Relaxed structures from a DFT study of these cases:
- the C-H pair (interstitial C and interstitial H) in CuAl2 (I4/mcm); θ phase structure, 96-site supercell
- interstitial C in CuAl2 (I4/mcm); θ phase structure, 96-site supercell
- interstitial H in CuAl2 (I4/mcm); θ phase structure, 96-site supercell

They can include metastable forms, forms that only their symmetry keeps from distorting, and reference structures, such as a clean host or a free molecule. Many lattices were held, and may come from another functional. Learned potentials proposed many of the starting structures, and made any amorphous part.

A supercell with H in place of Al (63 Al, 32 Cu and 1 H atoms), relaxed in r2SCAN:
96
Lattice="0 -11.9845 0 11.9845 0 0 -5.9923 -5.9923 9.5887" pbc="T T T"
Al 3.951 -11.029 0
Al 9.942 -11.013 0
Al 0.948 -9.953 0
Al 6.948 -9.942 0
Al 5.038 -8.032 0
Al 11.045 -8.033 0
Al 2.064 -6.955 0
Al 8.065 -6.916 0
H 9.214 -5.766 0
Al 3.968 -5.039 0
Al 0.931 -3.994 0
Al 6.948 -3.936 0
Al 10.986 -2.065 0
Al 5.028 -2.048 0
Al 2.033 -0.963 0
Al 8.026 -0.932 0
Cu -0.01 -12.006 1.196
Cu 5.987 -11.978 1.198
Cu 3.003 -8.994 1.198
Cu 8.988 -8.962 1.201
Cu 0.026 -6.029 1.2
Cu 6.018 -5.992 1.201
Cu 2.974 -3.006 1.196
Cu 8.952 -2.97 1.2
Al -1.007 -4.003 2.322
Al 3.957 -12.946 2.39
Al 9.922 -12.928 2.406
Al 2.035 -11.023 2.39
Al 8.03 -11.01 2.397
Al -0.957 -9.946 2.393
Al 5.049 -9.932 2.381
Al 0.965 -8.045 2.41
Al 6.96 -8.021 2.407
Al 3.971 -6.95 2.397
Al 9.953 -6.937 2.413
Al 2.052 -5.058 2.406
Al 8.044 -5.027 2.413
Al 5.035 -3.953 2.393
Al 0.929 -2.067 2.406
Al 6.935 -2.031 2.41
Cu 0.001 -11.988 3.59
Cu 5.996 -11.973 3.595
Cu 3.007 -8.985 3.595
Cu 8.996 -8.987 3.606
Cu 0.004 -5.986 3.595
Cu 5.993 -5.985 3.606
Cu 2.993 -2.995 3.59
Cu 8.994 -2.992 3.595
Al -0.947 -14.029 4.789
Al 5.046 -14.027 4.785
Al 2.051 -12.929 4.794
Al 8.035 -12.938 4.794
Al -2.045 -11.034 4.794
Al 3.956 -11.025 4.767
Al 0.954 -9.934 4.785
Al 6.944 -9.935 4.8
Al -0.946 -8.035 4.803
Al 5.045 -8.037 4.8
Al 2.043 -6.946 4.794
Al 8.044 -6.937 4.794
Al -2.037 -5.033 4.822
Al 3.947 -5.041 4.794
Al 0.952 -3.943 4.789
Al 6.946 -3.942 4.803
Cu -2.985 -14.977 5.993
Cu 3.003 -14.98 5.983
Cu 0.001 -11.977 5.983
Cu 5.996 -11.979 5.994
Cu -3 -8.988 5.999
Cu 3.002 -8.985 5.994
Cu 0.004 -5.981 5.993
Cu 5.993 -5.996 5.999
Al -0.944 -15.924 7.208
Al 5.036 -15.938 7.195
Al 0.968 -14.013 7.182
Al 6.957 -14.038 7.179
Al -2.021 -12.943 7.192
Al 3.961 -12.929 7.175
Al -3.94 -11.051 7.183
Al 2.052 -11.02 7.175
Al -0.957 -9.945 7.195
Al 6.921 -8.059 7.182
Al 0.943 -8.023 7.179
Al -2.035 -6.954 7.198
Al 3.93 -6.936 7.183
Al -3.958 -5.031 7.198
Al 2.038 -5.017 7.192
Al 4.985 -9.995 7.267
Cu -2.989 -14.986 8.39
Cu 2.996 -14.955 8.388
Cu 0.026 -11.985 8.388
Cu 6.018 -12.021 8.389
Cu -3.018 -8.998 8.392
Cu 2.959 -8.962 8.389
Cu -0.006 -5.985 8.39
Cu 5.983 -6.014 8.392

A supercell with H in place of Al (63 Al, 32 Cu and 1 H atoms), relaxed in r2SCAN:
96
Lattice="0 -11.9845 0 11.9845 0 0 -5.9923 -5.9923 9.5887" pbc="T T T"
Al 3.951 -11.03 0
Al 9.95 -11.015 0
Al 0.946 -9.942 0
Al 2.067 -6.95 0
Al 3.965 -5.031 0
Al 0.945 -3.981 0.002
Al 10.999 -2.051 0.002
Al 5.039 -2.05 0
Al 8.031 -0.929 0
Cu 0.002 -11.989 1.192
Cu 5.985 -11.984 1.198
Cu 2.996 -8.996 1.198
Cu 8.985 -8.977 1.196
Cu 0.043 -6.009 1.198
Cu 6.004 -5.996 1.196
Cu 2.992 -2.994 1.192
Cu 8.972 -2.953 1.198
H 9.038 -5.942 1.69
Al -0.926 -3.922 2.349
Al 3.956 -12.933 2.392
Al 9.933 -12.913 2.403
Al 2.047 -11.024 2.392
Al 8.025 -11.013 2.4
Al 5.022 -9.958 2.388
Al -0.946 -9.942 2.39
Al 6.897 -8.084 2.432
Al 0.974 -8.041 2.411
Al 10.077 -7.054 2.44
Al 3.967 -6.956 2.4
Al 2.067 -5.048 2.403
Al 7.927 -4.904 2.44
Al 5.038 -3.942 2.39
Al 0.974 -2.022 2.403
Al 6.94 -2.022 2.411
Cu 0.008 -11.974 3.587
Cu 5.998 -11.976 3.601
Cu 3.005 -8.983 3.601
Cu 8.992 -8.965 3.603
Cu -0.004 -5.972 3.589
Cu 6.016 -5.989 3.603
Cu 3.007 -2.988 3.587
Cu 9.008 -3 3.589
Al -0.948 -14.022 4.778
Al 5.038 -14.008 4.791
Al 2.06 -12.92 4.804
Al 8.038 -12.934 4.793
Al -2.045 -11.031 4.787
Al 3.968 -11.012 4.781
Al 0.972 -9.943 4.791
Al 6.947 -9.936 4.802
Al -0.921 -8.054 4.841
Al 5.044 -8.034 4.802
Al 2.047 -6.942 4.793
Al 8.046 -6.935 4.813
Al -2.03 -5.026 4.829
Al 3.95 -5.041 4.787
Al 0.959 -3.945 4.778
Al 6.927 -3.917 4.841
Cu -2.991 -14.975 5.989
Cu 3.001 -14.974 5.977
Cu 0.007 -11.979 5.977
Cu 5.997 -11.972 6.002
Cu -2.997 -8.989 5.999
Cu 3.008 -8.984 6.002
Cu 0.006 -5.987 5.989
Cu 5.992 -5.993 5.999
Al 0.91 -14.071 7.11
Al -0.969 -15.95 7.2
Al 5.039 -15.933 7.193
Al 6.959 -14.023 7.184
Al -2.036 -12.946 7.18
Al 3.954 -12.926 7.185
Al -3.941 -11.046 7.187
Al 2.054 -11.027 7.185
Al -0.952 -9.941 7.193
Al 6.928 -8.053 7.188
Al 0.957 -8.022 7.184
Al -2.032 -6.952 7.192
Al 3.935 -6.937 7.187
Al -3.956 -5.028 7.192
Al 2.035 -5.032 7.18
Al 4.998 -9.983 7.269
Cu -2.994 -14.985 8.39
Cu 2.995 -14.983 8.37
Cu -0.003 -11.986 8.37
Cu 6.01 -12.011 8.397
Cu -3.006 -8.993 8.391
Cu 2.97 -8.971 8.397
Cu -0.004 -5.99 8.39
Cu 5.988 -6.003 8.391
Al 1.849 -13.131 9.541
Al 0.946 -15.952 9.585
Al -0.972 -14.034 9.585
Al 5.052 -14.021 9.583
Al 0.96 -9.929 9.583
Al -3.948 -6.944 9.58

A supercell with H in place of Al (63 Al, 32 Cu and 1 H atoms), relaxed in r2SCAN:
96
Lattice="0 -11.9845 0 11.9845 0 0 -5.9923 -5.9923 9.5887" pbc="T T T"
Al 3.951 -11.028 0
Al 9.945 -11.021 0
Al 0.975 -9.97 0
Al 6.956 -9.936 0
Al 11.06 -8.085 0
Al 5.037 -8.037 0
Al 7.962 -7.011 0
Al 2.071 -6.946 0
H 10.853 -5.993 0
Al 3.973 -5.03 0
Al 0.982 -3.952 0
Al 6.962 -3.939 0
Al 11.004 -2.075 0
Al 5.047 -2.041 0
Al 2.054 -0.948 0
Al 8.035 -0.937 0
Cu -0.004 -12.004 1.197
Cu 5.992 -11.97 1.198
Cu 2.996 -8.991 1.198
Cu 9.003 -8.959 1.203
Cu 0.005 -5.998 1.2
Cu 6.005 -5.994 1.202
Cu 3.006 -2.995 1.199
Cu 8.97 -2.978 1.2
Al 3.96 -12.939 2.399
Al 9.929 -12.928 2.403
Al 2.04 -11.03 2.4
Al 8.03 -11.014 2.404
Al -0.957 -9.953 2.404
Al 5.028 -9.944 2.388
Al 6.922 -8.062 2.428
Al 0.948 -8.041 2.391
Al 3.957 -6.948 2.395
Al 9.926 -6.939 2.441
Al 2.05 -5.05 2.394
Al 8.046 -5.032 2.398
Al 5.049 -3.951 2.398
Al -0.979 -3.947 2.37
Al 0.962 -2.044 2.405
Al 6.944 -2.026 2.407
Cu 0.003 -11.991 3.594
Cu 5.991 -11.976 3.601
Cu 2.989 -8.982 3.594
Cu 8.988 -8.99 3.608
Cu -0.011 -5.984 3.587
Cu 5.999 -5.994 3.598
Cu 3.001 -3 3.592
Cu 8.983 -2.989 3.599
Al -0.959 -14.026 4.794
Al 5.05 -14.032 4.786
Al 2.05 -12.932 4.801
Al 8.028 -12.932 4.804
Al -2.042 -11.039 4.793
Al 3.953 -11.019 4.771
Al 0.952 -9.943 4.789
Al 6.94 -9.938 4.809
Al -0.943 -8.04 4.803
Al 5.034 -8.034 4.795
Al 2.036 -6.94 4.785
Al 8.042 -6.939 4.788
Al -2.039 -5.027 4.818
Al 3.95 -5.046 4.795
Al 6.944 -3.951 4.799
Al 0.948 -3.946 4.78
Cu -3.003 -14.974 5.995
Cu 2.996 -14.982 5.981
Cu 0.007 -11.986 5.99
Cu 5.981 -11.976 6.002
Cu -2.991 -8.993 5.996
Cu 2.991 -8.982 5.99
Cu -0.001 -5.984 5.987
Cu 5.995 -5.999 5.994
Al 3.934 -12.931 7.147
Al -0.964 -15.936 7.201
Al 5.035 -15.946 7.184
Al 0.93 -14.054 7.161
Al 6.94 -14.033 7.198
Al -2.036 -12.94 7.194
Al -3.942 -11.042 7.194
Al 2.054 -11.024 7.19
Al -0.943 -9.943 7.19
Al 5.013 -9.94 7.218
Al 0.951 -8.018 7.182
Al 6.955 -8.037 7.183
Al -2.033 -6.947 7.19
Al 3.937 -6.936 7.186
Al -3.952 -5.038 7.189
Al 2.038 -5.022 7.185
Cu -2.996 -14.983 8.391
Cu 3.011 -14.952 8.385
Cu 0.013 -11.987 8.386
Cu 5.998 -11.99 8.388
Cu -2.987 -8.988 8.39
Cu 2.977 -8.97 8.389
Cu -0.001 -5.978 8.391
Cu 5.988 -6.011 8.392

A supercell with H in place of Cu (64 Al, 31 Cu and 1 H atoms), relaxed in r2SCAN:
96
Lattice="0 -11.9845 0 11.9845 0 0 -5.9923 -5.9923 9.5887" pbc="T T T"
Al 6.951 -9.948 0.004
Al 11.026 -8.029 0.004
Al 3.956 -5.033 0.004
Al 9.935 -5.009 0.017
Al 6.975 -3.943 0.017
Al 11.001 -2.049 0.017
Al 2.036 -0.959 0.004
Al 8.041 -0.983 0.017
Cu -0.008 -11.993 1.199
Cu 6.001 -11.993 1.199
Cu 2.996 -8.988 1.199
Cu 8.988 -8.988 1.199
Cu -0.008 -5.984 1.199
Cu 6.001 -5.984 1.199
Cu 2.996 -2.996 1.199
H 8.988 -2.996 1.199
Al 9.935 -12.968 2.38
Al 3.956 -12.943 2.393
Al 2.047 -11.035 2.402
Al 8.038 -11.044 2.403
Al -0.959 -9.948 2.393
Al 5.042 -9.938 2.402
Al 0.95 -8.039 2.402
Al 6.951 -8.029 2.393
Al 3.945 -6.942 2.402
Al 9.939 -6.933 2.403
Al 2.036 -5.033 2.393
Al 8.041 -5.009 2.38
Al -0.983 -3.943 2.38
Al 5.052 -3.947 2.403
Al 0.941 -2.045 2.403
Al 6.975 -2.049 2.38
Cu 8.988 -2.996 3.496
Cu 0.003 -11.976 3.598
Cu 5.984 -11.982 3.598
Cu 2.996 -8.988 3.604
Cu 8.988 -8.988 3.599
Cu 0.009 -5.995 3.598
Cu 5.989 -6.001 3.598
Cu 2.996 -2.996 3.599
Al -0.972 -14.028 4.761
Al 5.054 -14.035 4.795
Al 8.036 -12.957 4.761
Al 2.047 -12.932 4.797
Al -2.051 -11.046 4.795
Al 3.949 -11.026 4.809
Al 0.958 -9.942 4.809
Al 6.939 -9.937 4.797
Al -0.947 -8.04 4.797
Al 5.034 -8.035 4.809
Al 2.043 -6.95 4.809
Al 8.043 -6.93 4.795
Al -2.044 -5.02 4.761
Al 3.945 -5.045 4.797
Al 0.938 -3.941 4.795
Al 6.965 -3.948 4.761
Cu -2.996 -14.981 5.969
Cu 2.996 -14.981 5.993
Cu 0.004 -11.989 5.993
Cu 5.996 -11.98 5.993
Cu -2.996 -8.988 5.993
Cu 2.996 -8.988 6.017
Cu -0.004 -5.996 5.993
Cu 5.988 -5.988 5.993
Al -0.958 -15.934 7.177
Al 5.045 -15.93 7.189
Al 0.947 -14.032 7.189
Al 6.95 -14.027 7.177
Al -2.043 -12.943 7.177
Al 3.941 -12.923 7.19
Al -3.945 -11.037 7.189
Al 2.044 -11.012 7.225
Al -0.938 -9.934 7.19
Al 5.02 -9.941 7.225
Al 0.972 -8.036 7.225
Al 6.93 -8.043 7.19
Al 3.948 -6.965 7.225
Al -2.047 -6.939 7.189
Al 2.051 -5.054 7.19
Al -3.949 -5.034 7.177
Cu -2.996 -14.981 8.382
Cu 2.996 -14.981 8.387
Cu -0.009 -11.987 8.388
Cu 5.995 -11.993 8.388
Cu -2.996 -8.988 8.387
Cu -0.003 -5.984 8.388
Cu 6.001 -5.989 8.388
Cu 2.996 -8.988 8.49
Al -2.047 -17.027 9.584
Al 3.947 -17.036 9.583
Al -5.042 -15.93 9.584
Al -0.95 -14.031 9.584
Al -3.945 -12.934 9.584
Al 2.045 -12.925 9.583
Al -5.052 -9.939 9.583
Al -0.941 -8.038 9.583

A supercell with H in place of Cu (64 Al, 31 Cu and 1 H atoms), relaxed in r2SCAN:
96
Lattice="0 -11.9845 0 11.9845 0 0 -5.9923 -5.9923 9.5887" pbc="T T T"
Al 3.958 -11.037 0.008
Al 6.947 -9.954 0
Al 0.954 -9.944 0
Al 5.042 -8.034 0.001
Al 2.054 -6.943 0.003
Al 8.028 -6.939 0.005
Al 3.959 -5.031 0.004
Al 0.945 -3.935 0.006
Al 6.989 -3.939 0.008
Al 8.056 -1.016 0.008
Al 2.036 -0.949 0.002
Cu -0.014 -11.996 1.197
Cu 6.018 -12.008 1.199
Cu 3.003 -8.997 1.2
Cu 8.987 -8.99 1.197
Cu 0.019 -6.01 1.198
Cu 6 -5.98 1.201
H 9.863 -3.811 1.164
Cu 3.002 -2.993 1.201
Al 9.929 -12.982 2.39
Al 3.963 -12.937 2.397
Al 2.041 -11.036 2.397
Al 8.043 -11.04 2.403
Al -0.96 -9.951 2.393
Al 5.047 -9.949 2.39
Al 0.952 -8.047 2.394
Al 6.942 -8.027 2.397
Al 3.952 -6.947 2.399
Al 9.927 -6.931 2.389
Al 2.048 -5.04 2.398
Al 8.012 -4.998 2.416
Al -0.941 -3.947 2.429
Al 5.051 -3.94 2.407
Al 7.009 -2.061 2.389
Al 0.941 -2.044 2.39
Cu -0.004 -11.985 3.596
Cu 5.996 -11.985 3.601
Cu 2.995 -8.989 3.592
Cu 8.988 -8.979 3.594
Cu -0.006 -5.993 3.589
Cu 5.986 -5.992 3.603
Cu 2.993 -2.991 3.596
Cu 8.985 -2.997 3.565
Al -0.966 -14.031 4.784
Al 5.049 -14.028 4.796
Al 2.043 -12.93 4.799
Al 8.035 -12.947 4.795
Al -2.051 -11.038 4.794
Al 3.954 -11.029 4.797
Al 0.95 -9.942 4.791
Al 6.942 -9.935 4.796
Al -0.954 -8.033 4.793
Al 5.037 -8.033 4.792
Al 2.037 -6.948 4.792
Al 8.035 -6.934 4.804
Al -2.058 -5.024 4.778
Al 3.942 -5.041 4.799
Al 0.949 -3.943 4.806
Al 6.953 -3.942 4.798
Cu -2.997 -14.978 5.998
Cu 2.994 -14.98 5.992
Cu -0.003 -11.985 5.993
Cu 5.991 -11.973 6.001
Cu -2.995 -8.987 5.992
Cu 2.991 -8.989 5.985
Cu -0.009 -5.991 5.983
Cu 5.986 -5.986 5.994
Al -0.955 -15.939 7.189
Al 5.042 -15.924 7.188
Al 0.944 -14.03 7.185
Al 6.948 -14.02 7.194
Al -2.045 -12.935 7.195
Al 3.943 -12.935 7.178
Al -3.95 -11.028 7.191
Al 2.045 -11.02 7.201
Al -0.945 -9.934 7.191
Al 5.023 -9.924 7.209
Al 0.963 -8.034 7.191
Al 6.937 -8.033 7.182
Al 3.943 -6.954 7.19
Al -2.047 -6.94 7.19
Al 2.045 -5.05 7.19
Al -3.951 -5.037 7.196
Cu -2.997 -14.979 8.394
Cu 2.992 -14.978 8.389
Cu -0.002 -11.982 8.389
Cu 5.992 -11.975 8.393
Cu -3.003 -8.986 8.391
Cu 2.992 -8.989 8.418
Cu 0.002 -5.994 8.386
Cu 5.992 -5.984 8.385
Al 3.941 -17.033 9.579
Al 5.042 -14.031 9.587
Al 3.943 -11.055 9.556
Al -0.941 -8.042 9.583
Al 4.998 -8.018 9.571

A supercell with H in place of Cu (64 Al, 31 Cu and 1 H atoms), relaxed in r2SCAN:
96
Lattice="0 -11.9845 0 11.9845 0 0 -5.9923 -5.9923 9.5887" pbc="T T T"
Al 3.944 -11.032 0.001
Al 0.964 -9.941 0.004
Al 6.955 -9.941 0.003
Al 11.036 -8.041 0.004
Al 2.059 -6.955 0
Al 3.944 -5.04 0
Al 11.024 -2.038 0.009
Al 2.036 -0.958 0
Al 8.049 -0.927 0.005
H 8.611 -3.805 0.397
Cu -0.004 -11.986 1.2
Cu 5.997 -11.98 1.205
Cu 3.006 -8.99 1.203
Cu 8.99 -8.982 1.201
Cu 0.016 -5.997 1.208
Cu 6.009 -5.979 1.197
Cu 2.994 -2.997 1.201
Al 9.926 -12.991 2.364
Al 3.952 -12.935 2.403
Al 2.047 -11.029 2.41
Al 8.041 -11.033 2.402
Al -0.955 -9.939 2.399
Al 5.042 -9.934 2.413
Al 0.963 -8.042 2.412
Al 6.945 -8.032 2.392
Al 3.952 -6.946 2.403
Al 9.937 -6.923 2.394
Al 2.048 -5.034 2.401
Al 8.036 -4.972 2.351
Al -0.99 -3.948 2.378
Al 5.049 -3.944 2.403
Al 0.945 -2.046 2.401
Al 6.991 -2.036 2.38
Cu 8.988 -3.002 3.513
Cu -0.007 -11.98 3.591
Cu 5.991 -11.986 3.602
Cu 3 -8.989 3.617
Cu 8.986 -8.982 3.597
Cu 0.009 -5.995 3.602
Cu 5.994 -5.999 3.599
Cu 2.998 -2.992 3.6
Al -0.971 -14.03 4.766
Al 5.058 -14.039 4.794
Al 8.039 -12.957 4.773
Al 2.047 -12.929 4.795
Al -2.058 -11.045 4.786
Al 3.955 -11.024 4.814
Al 0.956 -9.942 4.808
Al 6.937 -9.936 4.797
Al -0.947 -8.04 4.796
Al 5.028 -8.036 4.817
Al 2.045 -6.958 4.82
Al 8.039 -6.93 4.795
Al 3.943 -5.05 4.794
Al -2.041 -5.024 4.769
Al 6.964 -3.952 4.77
Al 0.941 -3.943 4.793
Cu -2.994 -14.985 5.968
Cu 2.996 -14.985 5.99
Cu -0.005 -11.991 5.982
Cu 5.999 -11.986 5.996
Cu -3.004 -8.985 5.99
Cu 2.992 -8.995 6.045
Cu -0.003 -5.995 5.995
Cu 5.986 -5.99 5.992
Al -0.954 -15.93 7.182
Al 5.047 -15.927 7.183
Al 0.949 -14.031 7.184
Al 6.961 -14.034 7.183
Al -2.039 -12.949 7.179
Al 3.961 -12.938 7.188
Al -3.934 -11.037 7.184
Al 2.034 -11.037 7.183
Al 5.022 -9.95 7.23
Al -0.958 -9.939 7.172
Al 0.958 -8.039 7.228
Al 6.923 -8.046 7.194
Al 3.946 -6.97 7.231
Al -2.051 -6.935 7.179
Al 2.054 -5.051 7.195
Al -3.953 -5.035 7.183
Cu -2.985 -14.983 8.383
Cu 2.997 -14.973 8.385
Cu 0.003 -11.982 8.382
Cu 6.026 -12.003 8.386
Cu -3 -8.987 8.385
Cu -0.004 -5.976 8.387
Cu 5.997 -5.988 8.388
Cu 2.976 -9.01 8.523
Al 3.968 -17.003 9.585
Al -0.946 -14.026 9.587
Al 2.043 -12.942 9.58
Al 4 -11.1 9.578
Al -5.043 -9.947 9.586
Al 0.817 -9.912 9.556
Al -0.992 -7.979 9.586

A supercell with interstitial H (64 Al, 32 Cu and 1 H atoms), relaxed in r2SCAN:
97
Lattice="0 -11.9845 0 11.9845 0 0 -5.9923 -5.9923 9.5887" pbc="T T T"
Al 3.949 -11.032 0.049
Al 6.946 -9.94 -0.001
Al 5.04 -8.034 -0.001
Al 0.952 -3.95 -0.001
Al 11.03 -2.044 -0.001
Al 2.043 -0.953 0.049
Al 0.943 -9.931 0.057
Al 5.049 -2.053 0.057
Cu -0.009 -11.989 1.214
Cu 6.001 -11.981 1.214
Cu 3 -8.979 1.214
Cu 8.988 -8.992 1.188
Cu 0.003 -5.992 1.188
Cu 5.989 -5.993 1.188
Cu 2.992 -3.005 1.214
Cu 8.989 -2.993 1.188
Al 3.952 -12.94 2.415
Al 9.939 -12.934 2.395
Al 2.04 -11.029 2.415
Al 8.038 -11.035 2.395
Al -0.954 -9.94 2.398
Al 5.044 -9.936 2.409
Al 0.951 -8.034 2.398
Al 6.937 -8.043 2.379
Al 3.945 -6.943 2.395
Al 9.943 -6.947 2.376
Al 2.047 -5.042 2.395
Al 8.034 -5.038 2.376
Al 5.041 -3.95 2.398
Al -0.945 -3.941 2.379
Al 0.948 -2.048 2.409
Al 6.946 -2.045 2.398
Cu -0.004 -11.983 3.604
Cu 5.996 -11.986 3.604
Cu 2.994 -8.985 3.604
Cu 8.984 -9 3.579
Cu 0.011 -5.988 3.579
Cu 5.981 -5.997 3.579
Cu 2.998 -3 3.604
Cu 8.993 -2.985 3.579
Al 8.03 -6.951 4.733
Al -2.038 -5.034 4.733
Al -0.952 -14.026 4.792
Al 5.05 -14.038 4.795
Al 2.037 -12.944 4.795
Al 8.041 -12.94 4.796
Al -2.049 -11.029 4.796
Al 3.956 -11.025 4.795
Al 0.942 -9.931 4.795
Al 6.944 -9.943 4.792
Al -0.963 -8.025 4.762
Al 5.037 -8.036 4.792
Al 2.041 -6.94 4.796
Al 3.952 -5.045 4.796
Al 6.955 -3.959 4.762
Al 0.955 -3.948 4.792
Cu -2.984 -14.988 5.984
Cu 3.001 -14.979 5.993
Cu 0.002 -11.979 5.993
Cu 5.991 -11.99 5.993
Cu -3.008 -8.981 5.984
Cu 2.991 -8.99 5.993
Cu -0.007 -5.98 5.984
Cu 6 -6.004 5.984
H -2.996 -5.992 6.946
Al -0.933 -15.914 7.188
Al 5.032 -15.932 7.191
Al 0.957 -14.024 7.19
Al 6.943 -14.021 7.191
Al -2.043 -12.936 7.189
Al 3.945 -12.933 7.187
Al -3.949 -11.033 7.189
Al 2.047 -11.036 7.187
Al -0.951 -9.948 7.191
Al 5.035 -9.945 7.19
Al 6.925 -8.056 7.188
Al 0.96 -8.037 7.191
Al -1.852 -7.136 7.23
Al 3.948 -6.945 7.189
Al 2.045 -5.039 7.189
Al -4.14 -4.848 7.23
Cu -2.983 -14.985 8.401
Cu 3 -14.98 8.386
Cu 0.001 -11.98 8.386
Cu 5.991 -11.989 8.386
Cu -3.009 -8.984 8.401
Cu 2.992 -8.989 8.386
Cu -0.004 -5.979 8.401
Cu 5.996 -6.005 8.401
Al 3.949 -17.029 9.587
Al 5.039 -14.027 9.585
Al -3.944 -12.938 9.587
Al 2.038 -12.943 9.584
Al -2.048 -11.031 9.587
Al 3.955 -11.026 9.584
Al 0.954 -9.942 9.585
Al 2.043 -6.94 9.587

A supercell with interstitial H (64 Al, 32 Cu and 1 H atoms), relaxed in r2SCAN:
97
Lattice="0 -11.9845 0 11.9845 0 0 -5.9923 -5.9923 9.5887" pbc="T T T"
Al 9.921 -11.052 0.034
Al 0.95 -9.938 0.009
Al 6.94 -9.94 0.002
Al 5.044 -8.037 0.002
Al 11.035 -8.039 0.009
Al 2.064 -6.925 0.034
Al 0.951 -3.944 0.002
Al 11.033 -2.048 0.002
Cu -0.001 -11.985 1.2
Cu 5.991 -11.984 1.197
Cu 2.996 -8.987 1.2
Cu 8.988 -8.99 1.2
Cu 0.001 -5.992 1.2
Cu 5.993 -5.992 1.197
Cu 2.996 -2.995 1.197
Cu 8.989 -2.997 1.197
Al 3.928 -12.917 2.363
Al 9.94 -12.938 2.399
Al 2.036 -11.025 2.399
Al 8.035 -11.033 2.399
Al -0.952 -9.94 2.402
Al 5.041 -9.936 2.395
Al 0.952 -8.037 2.402
Al 6.944 -8.04 2.395
Al 9.948 -6.952 2.399
Al 3.949 -6.944 2.399
Al 8.056 -5.06 2.363
Al 2.045 -5.039 2.399
Al -0.948 -3.947 2.395
Al 5.042 -3.946 2.388
Al 0.948 -2.045 2.395
Al 6.942 -2.046 2.388
Cu -0.001 -11.986 3.597
Cu 5.995 -11.984 3.592
Cu 2.998 -8.988 3.597
Cu 8.987 -8.989 3.597
Cu 0.001 -5.991 3.597
Cu 5.989 -5.993 3.592
Cu 2.995 -2.999 3.592
Cu 8.989 -2.993 3.592
Al 4.981 -13.969 4.733
Al 7.004 -4.008 4.733
Al -0.952 -14.029 4.798
Al 2.04 -12.934 4.792
Al 8.046 -12.927 4.805
Al -2.043 -11.031 4.795
Al 3.946 -11.029 4.792
Al 0.953 -9.941 4.797
Al 6.944 -9.94 4.798
Al -0.953 -8.036 4.797
Al 5.041 -8.037 4.798
Al 2.043 -6.946 4.795
Al 8.039 -6.948 4.792
Al -2.04 -5.043 4.792
Al 3.939 -5.05 4.805
Al 0.952 -3.948 4.798
Cu -3.002 -14.981 5.993
Cu 3.002 -14.981 5.993
H 5.992 -14.981 5.993
Cu 0 -11.983 5.993
Cu 5.992 -11.99 5.993
Cu -2.995 -8.988 5.993
Cu 2.995 -8.988 5.993
Cu 0 -5.994 5.993
Cu 5.992 -5.987 5.993
Al -0.952 -15.932 7.188
Al 0.952 -14.029 7.188
Al -2.04 -12.934 7.194
Al 3.939 -12.927 7.181
Al -3.946 -11.029 7.194
Al 2.043 -11.031 7.191
Al -0.953 -9.941 7.188
Al 5.041 -9.94 7.188
Al 0.953 -8.036 7.188
Al 6.944 -8.037 7.188
Al -2.043 -6.946 7.191
Al 3.946 -6.948 7.194
Al -3.939 -5.05 7.181
Al 2.04 -5.043 7.194
Al 4.981 -15.992 7.252
Al 7.004 -13.969 7.252
Cu -2.995 -14.983 8.394
Cu 2.995 -14.978 8.394
Cu 0.001 -11.986 8.389
Cu 5.989 -11.984 8.394
Cu -2.998 -8.988 8.389
Cu 2.998 -8.989 8.389
Cu -0.001 -5.991 8.389
Cu 5.995 -5.993 8.394
Al -2.045 -17.024 9.587
Al 2.045 -12.938 9.587
Al -2.036 -11.025 9.587
Al 3.949 -11.033 9.587
Al 0.952 -9.94 9.584
Al -0.952 -8.037 9.584
Al 2.036 -6.952 9.587
Al -3.949 -6.944 9.587
